Relaxed point defects in TeBa5Ag2P2O14 (R-3m)

Each is one defect in a periodic cell, named by the atoms that it adds and removes. Nearby atoms may have rearranged, and its site needn't be the most stable one. Unless it was free, the lattice is the bulk crystal's, which may come from another functional.

Te in place of one Ag atom (Ag5Ba15O42P6Te4, charge +2, atomic moments summing to 0.8 μB), loosely relaxed in r2SCAN:
72
Lattice="0 -10.1524 0 -8.7922 -5.0762 0 0 3.3841 -12.3816" pbc="T T T"
Ba -5.775 -10.205 -11.303
O -1.365 -7.466 -11.25
Ba -3.019 -5.097 -11.318
O -7.442 -2.404 -11.252
Ba -0.028 0.078 -11.32
O -4.574 -7.584 -11.242
O -5.956 -5.243 -11.241
O -4.27 -2.53 -11.244
O -2.878 -0.116 -11.248
O -8.774 -10.08 -11.043
O -7.379 -7.683 -11.044
O -1.354 -2.606 -11.009
Te -8.764 -8.48 -10.006
Ag -2.93 -8.452 -9.82
Ag -5.878 -3.39 -9.82
Ba -8.784 -11.933 -8.799
Ba -5.788 -6.731 -8.785
Ba -2.994 -1.653 -8.812
O -8.783 -6.475 -8.366
O -7.061 -9.458 -8.289
O -1.707 -4.376 -8.324
O -4.555 -9.451 -8.222
O -2.955 -6.552 -8.236
O -4.216 -4.379 -8.244
O -7.522 -4.309 -8.208
O -5.81 -1.477 -8.227
O -1.245 0.772 -8.224
P -5.821 -10.174 -7.688
P -8.785 -5.062 -7.711
P -2.944 -5.091 -7.711
O -8.782 -11.883 -6.226
O -5.871 -10.146 -6.168
Ba -2.944 -8.459 -6.18
O -5.839 -6.776 -6.19
O -2.89 -5.051 -6.191
Ba -5.818 -3.376 -6.181
Ba -0.002 -3.357 -6.211
O -2.973 -1.695 -6.195
O -0.006 -0.112 -6.195
P -8.78 -11.848 -4.71
P -5.868 -6.776 -4.668
P -2.928 -1.69 -4.673
O -8.774 -10.391 -4.171
O -1.662 -2.422 -4.151
O -7.527 -12.567 -4.133
O -2.906 -10.39 -4.118
O -7.131 -7.508 -4.135
O -4.617 -7.496 -4.096
O -1.239 -7.485 -4.127
O -5.883 -5.325 -4.111
O -4.177 -2.404 -4.082
Ba -5.867 -10.148 -3.587
Ba -2.928 -5.073 -3.593
Ba -0.001 -0.01 -3.602
Ag -8.784 -8.465 -2.616
Ag -2.927 -8.477 -2.608
Ag -5.883 -3.38 -2.601
Ba -0.023 -6.764 -1.335
O -4.538 -9.371 -1.152
O -4.304 -4.29 -1.167
O -0.009 -1.538 -1.165
O -5.954 -11.766 -1.065
O -7.318 -9.434 -1.062
O -1.357 -9.258 -1.062
Ba -5.855 -6.77 -1.108
O -2.883 -6.7 -1.134
O -1.51 -4.304 -1.141
O -7.446 -4.183 -1.065
Ba -2.939 -1.695 -1.11
Te -2.96 -5.064 -0.068
Te -5.861 -10.149 -0.04
Te -0.004 -0.007 -0.048

Te in place of one Ba atom (Ag6Ba14O42P6Te4, charge +2), loosely relaxed in r2SCAN:
72
Lattice="0 -10.1524 0 -8.7922 -5.0762 0 0 3.3841 -12.3816" pbc="T T T"
Te -5.984 -6.748 -12.323
Te -8.784 -1.776 -12.321
Te -2.901 -1.61 -12.325
Te -0.032 0.007 -12.047
O -6.325 -5.138 -11.351
O -1.307 -2.075 -11.364
O -4.477 -7.287 -11.291
O -0.286 -5.276 -11.292
O -4.085 -2.681 -11.294
O -1.204 2.195 -11.342
Ba -5.904 -10.146 -11.163
O -7.129 -7.759 -11.192
Ba -2.948 -5.096 -11.198
O -7.329 -2.262 -11.192
O -3.229 -0.121 -11.192
Ag -2.935 -8.448 -9.818
Ag -5.867 -3.44 -9.828
Ag -0.087 -3.319 -9.83
Ba -8.752 -11.998 -8.809
Ba -5.976 -6.728 -8.776
Ba -2.835 -1.59 -8.763
O -7.06 -9.456 -8.426
O -2.8 -6.508 -8.365
O -4.192 -4.415 -8.331
O -1.683 -4.259 -8.28
O -5.768 -1.451 -8.315
O -1.235 0.717 -8.252
O -4.561 -9.401 -8.136
O -8.758 -6.548 -8.051
O -7.49 -4.354 -8.117
P -2.903 -5.076 -7.769
P -5.85 -10.162 -7.74
P -8.787 -5.056 -7.627
Ba -8.67 -8.661 -6.266
O -6.073 -10.191 -6.23
Ba -2.827 -8.361 -6.186
O -5.725 -6.838 -6.171
O -0.117 -6.712 -6.152
O -2.93 -5.119 -6.244
Ba -5.722 -3.346 -6.204
O -3.249 -1.71 -6.166
O -0.101 0.143 -6.112
P -5.782 -6.784 -4.654
P -2.953 -1.686 -4.674
P -8.771 -11.87 -4.636
O -1.609 -2.399 -4.355
O -7.475 -12.601 -4.198
O -2.901 -10.388 -4.122
O -7.042 -7.524 -4.121
O -5.817 -5.321 -4.13
O -8.732 -10.436 -4.028
O -4.527 -7.472 -4.034
O -1.191 -7.536 -4.006
O -4.088 -2.436 -3.909
Ba -5.844 -10.143 -3.627
Ba -8.786 -5.103 -3.616
Ba -2.913 -5.075 -3.62
Ag -0.071 -3.309 -2.861
Ag -5.905 -3.394 -2.554
Ag -2.934 -8.48 -2.438
O -5.95 -11.601 -1.173
O -1.389 -9.755 -1.176
O -4.861 -9.169 -1.176
O -2.598 -6.444 -1.176
O -7.522 -4.38 -1.155
O -4.195 -4.309 -1.178
Ba -8.775 -12.024 -1.131
Ba -5.734 -6.646 -1.119
Ba -3.155 -1.624 -1.103
O -7.725 -9.506 -0.917
O -8.44 -6.973 -0.917
O -1.5 -3.774 -0.919

Te in place of one P atom (Ag6Ba15O42P5Te4, charge +1), loosely relaxed in r2SCAN:
72
Lattice="0 -10.1524 0 -8.7922 -5.0762 0 0 3.3841 -12.3816" pbc="T T T"
Te -8.79 -11.853 -12.319
Ba -5.858 -10.155 -11.355
Ba -8.788 -5.093 -11.426
Ba -2.929 -5.081 -11.357
O -7.21 -7.56 -11.281
O -4.494 -7.558 -11.296
O -5.857 -5.208 -11.281
O -4.295 -2.482 -11.296
O -1.579 -2.483 -11.272
O -2.929 -0.133 -11.277
O -8.786 -10.268 -11.229
O -1.355 -7.553 -11.201
O -7.435 -2.479 -11.198
Ag -8.791 -8.492 -9.855
Ag -2.985 -8.451 -9.85
Ag -5.805 -3.374 -9.852
Ba -8.791 -11.732 -8.878
Ba -5.77 -6.817 -8.911
Ba -3.019 -1.74 -8.909
O -0.005 -1.686 -8.357
O -7.314 -4.215 -8.323
O -1.48 0.868 -8.312
O -7.131 -9.436 -8.238
O -4.617 -9.378 -8.239
O -2.978 -6.511 -8.247
O -1.663 -4.366 -8.236
O -4.177 -4.301 -8.243
O -5.821 -1.433 -8.249
P -5.857 -10.138 -7.697
P -2.939 -5.062 -7.697
Te 0 0.007 -7.614
O -8.785 -11.927 -6.218
O -5.856 -10.146 -6.169
O -5.904 -6.745 -6.228
O -2.944 -5.067 -6.169
O -2.87 -1.668 -6.23
Ba -8.791 -8.625 -6.135
Ba -3.1 -8.349 -6.132
Ba -5.694 -3.276 -6.133
O -8.782 -5.114 -5.815
P -8.788 -11.915 -4.686
P -5.915 -6.731 -4.696
P -2.866 -1.655 -4.697
O -2.881 -10.356 -4.158
O -5.899 -5.279 -4.157
O -7.525 -12.621 -4.133
O -8.787 -10.456 -4.144
O -7.162 -7.47 -4.148
O -4.658 -7.454 -4.129
O -1.261 -7.542 -4.136
O -4.127 -2.375 -4.136
O -1.623 -2.397 -4.145
Ba -5.857 -10.151 -3.514
Ba -2.93 -5.074 -3.512
Ba -8.79 -5.078 -3.325
Ag -8.788 -8.455 -2.594
Ag -2.915 -8.475 -2.58
Ag -5.866 -3.398 -2.58
O -7.221 -9.372 -1.15
Ba -8.79 -11.853 -1.069
O -5.86 -11.724 -1.15
O -4.506 -9.365 -1.15
O -1.357 -9.378 -1.066
Ba -5.854 -6.771 -1.074
O -8.791 -6.655 -1.061
O -2.928 -6.647 -1.148
O -7.427 -4.305 -1.063
O -4.279 -4.288 -1.149
O -1.564 -4.295 -1.144
Ba -2.93 -1.693 -1.072
Te -5.861 -10.155 -0.027
Te -2.924 -5.079 -0.025

Te in place of one P atom (Ag6Ba15O42P5Te4, charge -1), loosely relaxed in r2SCAN:
72
Lattice="0 -10.1524 0 -8.7922 -5.0762 0 0 3.3841 -12.3816" pbc="T T T"
Te -5.849 -6.722 -12.329
O -2.854 -0.076 -11.377
O -8.606 -10.223 -11.292
Ba -5.81 -10.139 -11.326
O -1.407 -7.356 -11.347
Ba -2.878 -5.008 -11.336
O -7.489 -2.54 -11.285
O -1.609 -2.497 -11.277
O -4.321 -2.354 -11.311
O -4.619 -7.656 -11.191
O -7.302 -7.345 -11.226
O -5.68 -5.162 -11.215
Ba -0.058 0.086 -11.198
Ag -3.038 -8.29 -9.854
Ag -8.738 -8.437 -9.787
Ag -5.833 -3.348 -9.808
Ba -0.075 -6.755 -8.902
Ba -2.948 -1.619 -8.948
O -1.554 0.716 -8.793
Ba -5.988 -6.673 -8.694
O -1.856 -4.329 -8.506
O -4.861 -9.371 -8.361
O -7.635 -4.144 -8.401
O -5.995 -1.448 -8.31
O -0.159 -1.57 -8.195
O -4.328 -4.402 -8.07
O -7.331 -9.493 -7.997
O -2.977 -6.522 -8.03
P -5.984 -10.187 -7.679
P -2.964 -5.023 -7.666
Te -0.234 0.145 -7.349
O -8.523 -11.969 -6.222
O -5.713 -10.278 -6.175
Ba -3.273 -8.596 -6.223
O -2.678 -4.809 -6.181
Ba -0.208 -3.385 -6.165
Ba -6.007 -3.35 -6.193
O -2.743 -1.593 -6.197
O -5.406 -6.952 -6.086
O -7.739 -5.439 -5.995
P -0.027 -6.845 -4.726
P -2.948 -1.696 -4.683
P -5.771 -6.917 -4.606
O -1.366 -7.55 -4.405
O -7.099 -7.645 -4.262
O -4.22 -2.494 -4.302
O -0.082 -5.392 -4.189
O -3.066 -10.436 -4.066
O -7.673 -12.647 -3.957
O -5.758 -5.499 -3.987
O -1.731 -2.405 -4.027
O -4.648 -7.722 -3.877
Ba -2.914 -5.116 -3.562
Ba -5.881 -10.183 -3.489
Ba -8.681 -5.118 -3.538
Ag -8.717 -8.451 -2.572
Ag -2.821 -8.478 -2.584
Ag -5.8 -3.328 -2.598
O -1.2 -9.161 -1.183
O -7.305 -4.385 -1.161
O -1.492 -4.375 -1.2
O -4.205 -4.211 -1.223
O -0.103 -1.51 -1.174
O -5.976 -11.683 -1.071
O -4.402 -9.479 -1.059
O -7.1 -9.213 -1.115
Ba -5.816 -6.756 -1.068
O -2.996 -6.636 -1.138
Ba -2.895 -1.654 -1.078
Ba -8.741 -11.775 -1.043
Te -2.903 -5.042 -0.061
Te -8.744 -15.174 -0.046

P in place of one O atom (Ag6Ba15O41P7Te3, charge +1), loosely relaxed in r2SCAN:
72
Lattice="0 -10.1524 0 -8.7922 -5.0762 0 0 3.3841 -12.3816" pbc="T T T"
O -3.142 -0.109 -11.46
Ba -2.894 -5.401 -11.389
O -8.693 -10.412 -11.297
Ba -5.863 -10.169 -11.317
O -1.215 -7.708 -11.251
O -5.844 -5.243 -11.33
Ba -8.645 -5.048 -11.265
O -7.258 -2.57 -11.323
O -7.241 -7.603 -11.244
O -4.52 -7.612 -11.244
P -1.65 -2.64 -10.798
O -3.384 -2.906 -10.668
Ag -2.884 -8.6 -9.863
Ag -5.62 -3.385 -9.897
Ag -8.627 -8.659 -9.648
Ba -0.05 -6.773 -8.862
Ba -5.879 -6.688 -8.847
O -3.004 -6.325 -8.568
Ba -3.052 -1.464 -8.472
O -6.013 -1.266 -8.516
O -7.644 -4.165 -8.378
O -4.739 -9.267 -8.268
O -0.005 -1.304 -8.252
O -1.822 -4.143 -8.08
O -7.24 -9.288 -7.987
O -4.361 -4.277 -7.997
O -1.343 0.829 -8.037
P -5.941 -10.086 -7.718
P -8.789 -4.952 -7.679
P -3.028 -5.021 -7.705
O -8.686 -12 -6.212
O -5.743 -10.398 -6.24
Ba -3.089 -8.176 -6.216
O -5.833 -6.992 -6.196
O -2.957 -5.431 -6.232
O -8.569 -4.996 -6.169
Ba -6.12 -3.179 -6.203
Ba -0.114 -3.076 -6.149
O -2.747 -2.005 -6.023
P -5.885 -6.713 -4.7
P -0.05 -6.696 -4.713
P -2.949 -1.625 -4.565
O -3.074 -10.249 -4.354
O -5.851 -5.199 -4.366
O -0.107 -5.185 -4.372
O -1.34 -7.368 -4.171
O -7.17 -7.318 -4.073
O -7.635 -12.4 -3.955
O -4.67 -7.383 -3.996
O -4.231 -2.304 -4.012
O -1.724 -2.132 -3.768
Ba -2.981 -5.082 -3.681
Ba -5.874 -10.178 -3.573
Ba -8.766 -5.033 -3.539
Ag -8.723 -8.565 -2.647
Ag -2.878 -8.542 -2.608
Ag -5.752 -3.491 -2.576
O -1.757 -4.154 -1.442
O -4.534 -9.473 -1.189
Ba -5.883 -6.958 -1.228
O -2.891 -6.705 -1.195
O -7.418 -4.343 -1.22
Ba -8.703 -12.025 -1.135
O -5.858 -11.83 -1.115
O -7.263 -9.517 -1.136
O -1.313 -9.521 -1.139
O -8.681 -6.76 -1.134
Ba -2.882 -1.674 -1.128
O -4.539 -4.676 -0.955
Te -2.845 -5.043 -0.201
Te -5.873 -10.252 -0.016
Te -8.678 -5.195 -0.033

P in place of one O atom (Ag6Ba15O41P7Te3, charge -1), loosely relaxed in r2SCAN:
72
Lattice="0 -10.1524 0 -8.7922 -5.0762 0 0 3.3841 -12.3816" pbc="T T T"
O -7.4 -7.318 -11.429
O -0.036 -5.195 -11.366
Ba -5.913 -10.154 -11.335
O -4.688 -7.657 -11.26
O -1.493 -7.478 -11.308
O -5.765 -5.157 -11.308
Ba -2.956 -5.073 -11.342
O -1.62 -2.597 -11.266
O -7.557 -2.526 -11.272
O -4.339 -2.386 -11.275
O -2.812 -0.135 -11.277
Ba -0.052 0.031 -11.347
Ag -8.637 -8.501 -9.87
Ag -3.102 -8.473 -9.8
Ag -5.946 -3.36 -9.835
Ba -0.114 -6.781 -8.862
Ba -2.815 -1.771 -8.886
Ba -5.894 -6.569 -8.84
O -1.203 0.836 -8.357
O -8.781 -6.413 -8.313
O -4.194 -4.37 -8.269
O -1.712 -4.392 -8.283
O -5.477 -1.665 -8.309
P -7.145 -9.316 -8.173
O -2.976 -6.557 -8.173
O -4.169 -9.714 -8.055
O -7.51 -4.256 -8.06
P -2.954 -5.087 -7.685
P -0.026 0.079 -7.695
P -5.503 -10.409 -7.629
Ba -2.727 -8.466 -6.181
O -0.289 -6.967 -6.197
O -5.845 -6.302 -6.182
O -2.943 -5 -6.157
Ba -5.677 -3.387 -6.166
O -0.24 -0.01 -6.181
O -5.468 -10.653 -6.115
Ba -0.321 -3.187 -6.131
O -2.803 -1.897 -6.109
P -0.03 -6.778 -4.712
P -5.857 -6.698 -4.717
P -2.928 -1.699 -4.603
O -7.521 -12.565 -4.259
O -8.736 -10.357 -4.313
O -4.629 -7.572 -4.341
O -7.144 -7.467 -4.321
O -2.948 -10.365 -4.187
O -4.182 -2.404 -4.035
O -1.207 -7.41 -3.907
O -1.703 -2.351 -3.892
O -5.792 -5.405 -3.846
Ba -5.899 -10.115 -3.638
Ba -8.788 -5.068 -3.523
Ba -2.941 -5.09 -3.491
Ag -8.765 -8.507 -2.607
Ag -3.046 -8.451 -2.621
Ag -5.909 -3.336 -2.569
O -7.078 -9.147 -1.251
O -6.035 -11.672 -1.183
O -1.358 -9.339 -1.233
O -4.406 -9.499 -1.111
Ba -0.051 -6.796 -1.11
Ba -5.885 -6.701 -1.067
O -3.046 -6.649 -1.134
O -7.437 -4.379 -1.148
O -1.518 -4.413 -1.139
O -4.224 -4.209 -1.139
Ba -2.973 -1.701 -1.082
O -0.119 -1.585 -1.149
Te -5.899 -10.107 -0.063
Te -0.077 -10.162 -0.045
Te -2.929 -5.085 -0.002

P in place of one O atom (Ag6Ba15O41P7Te3, charge -3), loosely relaxed in r2SCAN:
72
Lattice="0 -10.1524 0 -8.7922 -5.0762 0 0 3.3841 -12.3816" pbc="T T T"
Ba -5.797 -10.25 -11.406
Ba -2.894 -5.164 -11.442
Ba -8.663 -5.059 -11.435
O -8.733 -10.397 -11.292
O -7 -7.75 -11.293
O -1.254 -7.706 -11.299
O -4.331 -7.522 -11.302
O -5.863 -5.264 -11.299
O -4.388 -2.592 -11.282
O -7.314 -2.524 -11.308
O -3.095 -0.053 -11.263
P -1.205 -2.659 -10.829
Ag -2.838 -8.542 -9.784
Ag -5.782 -3.47 -9.774
Ag -8.373 -8.711 -9.484
Ba -0.107 -6.754 -8.924
Ba -5.902 -6.721 -8.916
Ba -3.079 -1.63 -8.781
O -3.147 -6.467 -8.358
O -6.082 -1.289 -8.395
O -4.784 -9.292 -8.286
O -7.686 -4.131 -8.343
O -1.84 -4.362 -7.993
O -0.029 -1.262 -8.046
O -4.357 -4.31 -7.895
O -1.371 0.875 -7.912
O -7.221 -9.314 -7.703
P -5.91 -10.115 -7.618
P -3.086 -5.13 -7.556
P -0.022 0.191 -7.575
O -8.587 -11.888 -6.29
O -5.779 -6.928 -6.256
O -5.56 -10.403 -6.162
Ba -3.207 -8.269 -6.188
Ba -6.118 -3.185 -6.2
Ba -0.285 -3.161 -6.158
O -2.716 -1.784 -6.186
O -3.022 -5.449 -6.063
O -8.526 -4.816 -6.075
P -5.961 -6.724 -4.757
P -0.022 -6.709 -4.788
P -2.983 -1.61 -4.696
O -5.965 -5.232 -4.368
O -0.132 -5.229 -4.359
O -3.075 -10.265 -4.319
O -1.296 -7.455 -4.344
O -7.298 -7.352 -4.284
O -4.287 -2.313 -4.275
O -7.603 -12.411 -4.035
O -4.813 -7.438 -3.995
O -1.8 -2.229 -3.91
Ba -5.862 -10.152 -3.512
Ba -8.783 -5.034 -3.497
Ba -2.917 -5.11 -3.446
Ag -2.841 -8.547 -2.666
Ag -5.799 -3.448 -2.676
Ag -8.686 -8.535 -2.649
O -2.829 -6.771 -1.302
O -1.513 -4.201 -1.255
O -5.66 -11.784 -1.227
O -7.199 -9.531 -1.162
O -1.333 -9.498 -1.163
O -4.484 -9.341 -1.212
O -8.636 -6.701 -1.219
O -4.324 -4.395 -1.248
O -7.397 -4.289 -1.208
Ba -8.707 -11.92 -1.09
Ba -5.747 -6.818 -1.072
Ba -2.845 -1.8 -1.053
Te -5.752 -10.24 -0.048
Te -8.7 -5.16 -0.047
Te -2.888 -5.124 -0.004

P in place of one O atom (Ag6Ba15O41P7Te3, charge -2, atomic moments summing to 0.7 μB), loosely relaxed in r2SCAN:
72
Lattice="0 -10.1524 0 -8.7922 -5.0762 0 0 3.3841 -12.3816" pbc="T T T"
Ba -5.788 -10.269 -11.412
Ba -2.882 -5.17 -11.411
Ba -8.622 -5.039 -11.41
O -4.362 -2.599 -11.362
O -8.758 -10.382 -11.283
O -6.999 -7.764 -11.269
O -1.24 -7.716 -11.292
O -4.32 -7.521 -11.295
O -5.855 -5.27 -11.281
O -7.305 -2.503 -11.307
O -3.13 -0.084 -11.33
P -1.262 -2.581 -10.846
Ag -2.834 -8.583 -9.812
Ag -5.747 -3.451 -9.797
Ag -8.4 -8.722 -9.575
Ba -0.097 -6.777 -8.912
Ba -5.883 -6.729 -8.896
Ba -3.086 -1.625 -8.741
O -3.127 -6.434 -8.385
O -7.697 -4.162 -8.367
O -6.079 -1.292 -8.412
O -4.774 -9.302 -8.291
O -0.033 -1.301 -8.077
O -1.821 -4.325 -8.027
O -1.385 0.837 -7.95
O -4.345 -4.278 -7.927
O -7.233 -9.299 -7.797
P -5.927 -10.108 -7.645
P -3.068 -5.096 -7.587
P -0.032 0.154 -7.604
O -8.619 -11.878 -6.266
O -5.623 -10.381 -6.176
Ba -3.197 -8.245 -6.183
O -5.766 -6.931 -6.236
Ba -6.15 -3.187 -6.197
O -2.696 -1.803 -6.162
O -3.008 -5.416 -6.094
O -8.549 -4.847 -6.102
Ba -0.261 -3.168 -6.144
P -0.046 -6.7 -4.761
P -5.945 -6.722 -4.737
P -2.979 -1.619 -4.676
O -5.956 -5.225 -4.352
O -3.074 -10.271 -4.307
O -1.324 -7.44 -4.31
O -0.146 -5.219 -4.32
O -4.291 -2.323 -4.266
O -7.272 -7.36 -4.249
O -7.631 -12.41 -4.013
O -4.785 -7.416 -3.973
O -1.808 -2.243 -3.877
Ba -5.844 -10.155 -3.511
Ba -8.777 -5.052 -3.503
Ba -2.921 -5.101 -3.477
Ag -5.787 -3.45 -2.652
Ag -8.707 -8.553 -2.612
Ag -2.839 -8.523 -2.636
O -2.794 -6.717 -1.254
O -5.66 -11.786 -1.211
O -7.195 -9.541 -1.15
O -1.337 -9.509 -1.161
O -4.484 -9.34 -1.196
O -8.62 -6.701 -1.21
O -4.288 -4.445 -1.232
O -7.407 -4.274 -1.204
O -1.566 -4.214 -1.206
Ba -8.695 -11.923 -1.084
Ba -5.762 -6.834 -1.101
Ba -2.844 -1.786 -1.071
Te -5.752 -10.243 -0.03
Te -8.704 -5.153 -0.043
Te -2.89 -5.129 -0.014

P in place of one Ag atom (Ag5Ba15O42P7Te3, charge +4), loosely relaxed in r2SCAN:
72
Lattice="0 -10.1524 0 -8.7922 -5.0762 0 0 3.3841 -12.3816" pbc="T T T"
O -1.342 -7.462 -11.27
O -5.947 -5.265 -11.256
O -4.182 -2.508 -11.255
O -7.458 -2.386 -11.264
O -2.846 -0.197 -11.256
Ba -5.777 -10.2 -11.182
O -4.605 -7.579 -11.248
Ba -3.02 -5.123 -11.179
Ba -0.003 0.096 -11.189
O -1.266 -2.654 -10.751
O -8.79 -9.925 -10.733
O -7.521 -7.734 -10.739
P -8.791 -8.461 -10.528
Ag -2.931 -8.458 -9.827
Ag -5.869 -3.383 -9.828
Ba -5.846 -6.756 -8.71
Ba -0.004 -6.797 -8.744
Ba -2.943 -1.686 -8.714
O -0.005 -1.456 -8.385
O -7.129 -9.419 -8.328
O -4.608 -9.427 -8.323
O -2.93 -6.525 -8.306
O -7.537 -4.352 -8.29
O -4.19 -4.348 -8.324
O -1.669 -4.341 -8.337
O -5.866 -1.451 -8.317
O -1.264 0.726 -8.292
P -5.879 -10.143 -7.769
P -2.917 -5.062 -7.769
P -0.005 -0.03 -7.771
Ba -0.009 -3.355 -6.283
O -8.784 -11.887 -6.213
O -5.866 -10.143 -6.244
Ba -2.973 -8.458 -6.22
O -2.926 -5.047 -6.244
Ba -5.82 -3.377 -6.223
O -0.007 -0.101 -6.249
O -5.794 -6.79 -6.138
O -2.974 -1.698 -6.139
P -8.789 -11.856 -4.706
P -5.848 -6.772 -4.621
P -2.936 -1.692 -4.622
O -7.536 -12.575 -4.12
O -8.786 -10.403 -4.147
O -2.915 -10.39 -4.067
O -7.111 -7.504 -4.085
O -1.252 -7.494 -4.123
O -5.874 -5.314 -4.075
O -1.679 -2.428 -4.076
O -4.597 -7.48 -4.018
O -4.194 -2.4 -4.035
Ba -5.85 -10.136 -3.703
Ba -8.79 -5.107 -3.713
Ba -2.944 -5.058 -3.708
Ag -8.785 -8.52 -2.614
Ag -2.869 -8.447 -2.589
Ag -5.914 -3.365 -2.595
Ba -8.789 -11.851 -1.544
O -4.521 -9.372 -1.212
Ba -5.854 -6.776 -1.19
O -4.283 -4.297 -1.211
Ba -2.932 -1.693 -1.19
O -0.006 -1.549 -1.235
O -6 -11.772 -0.987
O -7.348 -9.471 -0.985
O -1.335 -9.203 -0.977
O -2.79 -6.694 -0.998
O -1.459 -4.385 -1.005
O -7.457 -4.141 -0.986
Te -5.807 -10.116 -0.084
Te -2.988 -5.041 -0.092
Te -0.002 -0.072 -0.098

P in place of one Ag atom (Ag5Ba15O42P7Te3, charge +2), loosely relaxed in r2SCAN:
72
Lattice="0 -10.1524 0 -8.7922 -5.0762 0 0 3.3841 -12.3816" pbc="T T T"
Ba -5.789 -10.199 -11.23
O -4.655 -7.625 -11.214
O -1.36 -7.381 -11.227
O -6.014 -5.288 -11.217
Ba -3.018 -5.12 -11.233
O -4.138 -2.559 -11.219
O -7.447 -2.309 -11.222
O -2.789 -0.219 -11.223
Ba 0 0.09 -11.228
O -7.51 -7.726 -11.116
O -0.005 -4.865 -11.124
O -1.28 -2.645 -11.13
P -0.002 -3.387 -10.453
Ag -2.93 -8.455 -9.82
Ag -5.875 -3.384 -9.819
Ba -5.965 -6.829 -8.775
Ba 0 -6.643 -8.799
Ba -2.829 -1.755 -8.782
O -4.504 -9.482 -8.277
O -3.029 -6.583 -8.26
O -4.283 -4.407 -8.289
O -7.535 -4.233 -8.253
O -5.756 -1.509 -8.271
O -1.256 0.837 -8.277
O -7.01 -9.49 -8.217
O -8.79 -6.405 -8.24
O -1.778 -4.41 -8.215
P -5.748 -10.216 -7.701
P -3.042 -5.135 -7.7
P -0.003 0.121 -7.703
Ba -8.789 -8.45 -6.311
O -5.696 -10.239 -6.176
Ba -2.933 -8.472 -6.203
O -5.902 -6.806 -6.165
O -0.001 -6.725 -6.224
O -3.104 -5.142 -6.175
Ba -5.836 -3.388 -6.205
O -2.891 -1.729 -6.167
O -0.022 0.149 -6.177
P -8.787 -11.818 -4.709
P -5.882 -6.791 -4.646
P -2.9 -1.712 -4.647
O -7.534 -12.543 -4.138
O -8.78 -10.37 -4.142
O -2.892 -10.413 -4.088
O -7.135 -7.52 -4.087
O -4.622 -7.511 -4.084
O -1.247 -7.46 -4.128
O -5.886 -5.34 -4.086
O -4.156 -2.431 -4.076
O -1.644 -2.442 -4.097
Ba -5.859 -10.157 -3.622
Ba -8.791 -5.075 -3.621
Ba -2.93 -5.083 -3.62
Ag -2.948 -8.477 -2.605
Ag -5.844 -3.398 -2.605
Ag -0.001 -3.372 -2.6
Ba -0.002 -6.774 -1.411
O -5.936 -11.765 -1.089
O -7.309 -9.421 -1.087
O -4.53 -9.377 -1.092
O -1.362 -9.273 -1.098
Ba -5.86 -6.772 -1.113
O -2.855 -6.689 -1.097
O -4.273 -4.305 -1.092
O -1.5 -4.338 -1.088
O -7.436 -4.2 -1.096
Ba -2.932 -1.692 -1.117
O -0.004 -1.544 -1.094
Te -0.004 -10.118 -0.051
Te -5.892 -10.166 -0.041
Te -2.908 -5.098 -0.044

P in place of one Ag atom (Ag5Ba15O42P7Te3, charge +3, atomic moments summing to 0.7 μB), loosely relaxed in r2SCAN:
72
Lattice="0 -10.1524 0 -8.7922 -5.0762 0 0 3.3841 -12.3816" pbc="T T T"
Ba -5.795 -10.197 -11.203
O -4.627 -7.602 -11.231
O -1.345 -7.426 -11.248
O -5.971 -5.283 -11.238
Ba -2.999 -5.117 -11.202
O -4.161 -2.534 -11.238
O -7.456 -2.355 -11.243
O -2.822 -0.213 -11.241
Ba -0.001 0.068 -11.208
O -1.267 -2.658 -10.954
O -8.787 -9.93 -10.941
O -7.518 -7.738 -10.94
P 0 -3.388 -10.459
Ag -2.925 -8.459 -9.83
Ag -5.877 -3.39 -9.831
Ba -0.001 -6.713 -8.769
Ba -2.888 -1.716 -8.756
Ba -5.907 -6.792 -8.747
O -0.007 -1.38 -8.353
O -4.567 -9.443 -8.315
O -2.98 -6.543 -8.3
O -4.236 -4.366 -8.308
O -1.722 -4.365 -8.278
O -7.538 -4.283 -8.261
O -5.822 -1.466 -8.321
O -1.265 0.797 -8.268
O -7.081 -9.441 -8.249
P -5.817 -10.174 -7.742
P -2.98 -5.091 -7.742
P -0.007 0.046 -7.743
Ba -0.018 -3.325 -6.298
O -8.777 -11.86 -6.21
O -5.75 -10.215 -6.218
Ba -2.975 -8.443 -6.217
O -5.838 -6.837 -6.153
O -3.018 -5.104 -6.217
Ba -5.826 -3.349 -6.22
O -2.921 -1.747 -6.154
O -0.012 -0.019 -6.219
P -8.788 -11.833 -4.699
P -5.866 -6.78 -4.635
P -2.918 -1.7 -4.636
O -8.786 -10.377 -4.151
O -7.539 -12.552 -4.107
O -2.906 -10.39 -4.105
O -7.128 -7.499 -4.079
O -1.253 -7.468 -4.119
O -5.884 -5.315 -4.113
O -1.665 -2.425 -4.066
O -4.615 -7.482 -4.028
O -4.178 -2.402 -4.048
Ba -5.856 -10.144 -3.661
Ba -8.79 -5.09 -3.667
Ba -2.939 -5.068 -3.663
Ag -8.785 -8.501 -2.6
Ag -2.896 -8.466 -2.595
Ag -5.886 -3.386 -2.597
Ba -8.789 -11.852 -1.43
O -4.515 -9.373 -1.152
O -4.284 -4.3 -1.153
O -0.007 -1.564 -1.163
Ba -5.859 -6.78 -1.145
Ba -2.931 -1.701 -1.148
O -5.963 -11.765 -1.034
O -7.315 -9.454 -1.03
O -1.338 -9.249 -1.033
O -2.826 -6.688 -1.044
O -1.487 -4.372 -1.042
O -7.452 -4.183 -1.037
Te -5.833 -10.139 -0.062
Te -2.961 -5.066 -0.067
Te 0 -0.043 -0.074
